Relaxed structures from a DFT study of CHCHCH adsorbed on Ni/Si-terminated NiSi(111) precovered with 13.0 Si per nm²

They can include metastable forms and reference structures, such as a clean host or a free molecule. Learned potentials proposed many of the starting structures, and made any amorphous part.

A slab (C3H3Ni42Si63), relaxed in rev-vdW-DF2 with the first 51 atoms held:
111
Lattice="12.2077 0 0 -3.6401 9.4845 0 0 0 27.5" pbc="T T F"
Si 10.925 0.632 6
Si 5.643 3.794 6
Si 0.36 6.955 6
Ni 10.224 2.833 6.214
Ni 4.942 5.995 6.214
Ni -0.341 9.156 6.214
Si 5.426 0.475 6.349
Si 0.144 3.637 6.349
Si 7.069 6.798 6.349
Si 1.746 1.488 6.425
Si 8.671 4.65 6.425
Si 3.389 7.811 6.425
Ni 3.874 2.291 6.56
Ni -1.409 5.453 6.56
Ni 5.516 8.614 6.56
Si 8.455 1.331 6.774
Si 3.172 4.492 6.774
Si -2.11 7.654 6.774
Ni 6.365 2.25 7.511
Ni 1.083 5.412 7.511
Ni 8.008 8.573 7.511
Ni -0.119 1.743 7.78
Ni 6.806 4.905 7.78
Ni 1.523 8.066 7.78
Si 9.998 2.662 8.517
Si 4.716 5.824 8.517
Si -0.567 8.985 8.517
Ni 2.372 1.702 8.731
Ni 9.297 4.863 8.731
Ni 4.015 8.025 8.731
Si 6.102 0.357 8.942
Si 4.499 2.505 8.866
Si 0.82 3.518 8.942
Si -0.783 5.667 8.866
Si 7.745 6.68 8.942
Si 6.142 8.828 8.866
Ni 8.229 1.16 9.077
Ni 2.947 4.321 9.077
Ni -2.336 7.483 9.077
Si 0.603 0.2 9.291
Si 7.528 3.361 9.291
Si 2.246 6.522 9.291
Ni 10.721 1.119 10.028
Ni 5.438 4.28 10.028
Ni 0.156 7.441 10.028
Ni 4.236 0.612 10.296
Ni -1.046 3.773 10.296
Ni 5.879 6.934 10.296
Si 2.147 1.531 11.033
Si 9.072 4.692 11.033
Si 3.789 7.854 11.033
Ni 6.69 0.571 11.278
Si 8.838 1.332 11.346
Ni 1.4 3.736 11.267
Si 3.556 4.501 11.349
Ni 8.324 6.9 11.318
Si -1.735 7.671 11.357
Si 5.189 2.386 11.482
Si -0.135 5.547 11.483
Si 6.822 8.705 11.481
Ni 0.372 0.006 11.637
Ni 7.307 3.163 11.644
Ni 2.001 6.313 11.615
Si -0.304 2.224 11.767
Si 6.624 5.382 11.799
Si 1.341 8.543 11.777
Ni 9.788 3.096 12.504
Ni 4.503 6.272 12.525
Ni -0.757 9.45 12.51
Ni 3.307 2.609 12.77
Ni -2.012 5.78 12.806
Ni 4.94 8.922 12.773
Si 6.569 0.213 13.675
Si 1.284 3.408 13.659
Si 8.214 6.532 13.818
Si 9.491 1.171 13.878
Si 4.241 4.322 13.866
Ni 0.447 5.648 13.931
Si 2.666 6.514 13.87
Si -1.067 7.524 13.86
Ni 7.409 8.809 13.922
Si 1.124 0.256 13.958
Ni -0.542 1.908 14.008
Ni 5.818 2.479 13.962
Si 8.064 3.381 14.039
Ni 1.113 8.21 14.034
Ni 6.376 5.085 14.061
Si 3.893 1.032 14.325
Si -1.414 4.162 14.306
Si 5.544 7.335 14.314
Si 0.75 2.256 15.895
Si 1.084 4.622 15.926
Si 8.179 7.987 15.938
Si 10.985 0.778 16.046
Si 6.427 1.409 15.952
Si 3.426 4.995 16.014
Si -1.726 8.338 16.028
Si 2.285 8.56 15.969
Si 8.785 1.728 16.112
Si 5.531 3.723 16.078
Si 7.383 5.254 16.108
Si 0.321 7.036 16.06
Si 9.341 3.991 16.191
Si 4.21 7.219 16.29
Si 2.739 1.04 16.439
C 7.45 6.793 17.255
H 8.356 6.576 17.85
C 5.081 7.524 17.905
C 6.382 7.274 18.165
H 4.473 7.905 18.733
H 6.738 7.473 19.185

A slab (C3H3Ni42Si63), relaxed in rev-vdW-DF2 with the first 51 atoms held:
111
Lattice="12.2077 0 0 -3.6401 9.4845 0 0 0 27.5" pbc="T T F"
Si 10.925 0.632 6
Si 5.643 3.794 6
Si 0.36 6.955 6
Ni 10.224 2.833 6.214
Ni 4.942 5.995 6.214
Ni -0.341 9.156 6.214
Si 5.426 0.475 6.349
Si 0.144 3.637 6.349
Si 7.069 6.798 6.349
Si 1.746 1.488 6.425
Si 8.671 4.65 6.425
Si 3.389 7.811 6.425
Ni 3.874 2.291 6.56
Ni -1.409 5.453 6.56
Ni 5.516 8.614 6.56
Si 8.455 1.331 6.774
Si 3.172 4.492 6.774
Si -2.11 7.654 6.774
Ni 6.365 2.25 7.511
Ni 1.083 5.412 7.511
Ni 8.008 8.573 7.511
Ni -0.119 1.743 7.78
Ni 6.806 4.905 7.78
Ni 1.523 8.066 7.78
Si 9.998 2.662 8.517
Si 4.716 5.824 8.517
Si -0.567 8.985 8.517
Ni 2.372 1.702 8.731
Ni 9.297 4.863 8.731
Ni 4.015 8.025 8.731
Si 6.102 0.357 8.942
Si 4.499 2.505 8.866
Si 0.82 3.518 8.942
Si -0.783 5.667 8.866
Si 7.745 6.68 8.942
Si 6.142 8.828 8.866
Ni 8.229 1.16 9.077
Ni 2.947 4.321 9.077
Ni -2.336 7.483 9.077
Si 0.603 0.2 9.291
Si 7.528 3.361 9.291
Si 2.246 6.522 9.291
Ni 10.721 1.119 10.028
Ni 5.438 4.28 10.028
Ni 0.156 7.441 10.028
Ni 4.236 0.612 10.296
Ni -1.046 3.773 10.296
Ni 5.879 6.934 10.296
Si 2.147 1.531 11.033
Si 9.072 4.692 11.033
Si 3.789 7.854 11.033
Ni 6.689 0.578 11.265
Ni 1.399 3.727 11.278
Ni 8.335 6.901 11.282
Si 8.846 1.335 11.368
Si 3.551 4.508 11.35
Si -1.729 7.665 11.354
Si 5.18 2.391 11.483
Si -0.122 5.542 11.476
Si 6.829 8.714 11.488
Ni 7.306 3.167 11.629
Ni 2.006 6.319 11.627
Ni 0.381 0.006 11.652
Si -0.323 2.216 11.795
Si 6.615 5.387 11.764
Si 1.346 8.549 11.765
Ni 4.507 6.29 12.528
Ni -0.767 9.438 12.513
Ni 9.76 3.086 12.55
Ni 3.305 2.619 12.798
Ni -1.995 5.751 12.799
Ni 4.942 8.952 12.763
Si 6.572 0.257 13.66
Si 1.285 3.389 13.674
Si 8.204 6.56 13.662
Ni 5.803 2.517 13.936
Si 4.217 4.363 13.884
Ni 0.472 5.621 13.926
Si 2.684 6.501 13.887
Si -1.048 7.497 13.86
Si 1.181 0.265 14.026
Si 9.472 1.149 13.998
Si 8.006 3.522 13.971
Ni 6.354 5.131 14.017
Ni 1.129 8.203 14.007
Ni 7.46 8.821 13.976
Ni -0.556 1.896 14.061
Si 3.93 1.005 14.292
Si -1.377 4.146 14.329
Si 5.551 7.39 14.307
Si 0.77 2.218 15.935
Si 1.135 4.619 15.943
Si 8.235 7.726 15.921
Si 2.3 8.629 15.922
Si 6.287 1.518 15.967
Si 7.484 5.459 16.005
Si 0.418 7.01 16.043
Si 11.211 0.55 16.08
Si 5.568 3.913 16.066
Si 9.278 3.96 16.129
Si 3.465 5.133 16.074
Si -1.674 8.151 16.085
Si 8.613 1.713 16.171
Si 2.695 0.91 16.337
Si 4.261 7.375 16.308
C 9.764 0.764 17.369
C 5.154 7.885 17.873
H 10.159 1.536 18.049
C 5.816 9.031 18.167
H 5.113 7.151 18.687
H 6.239 9.085 19.179
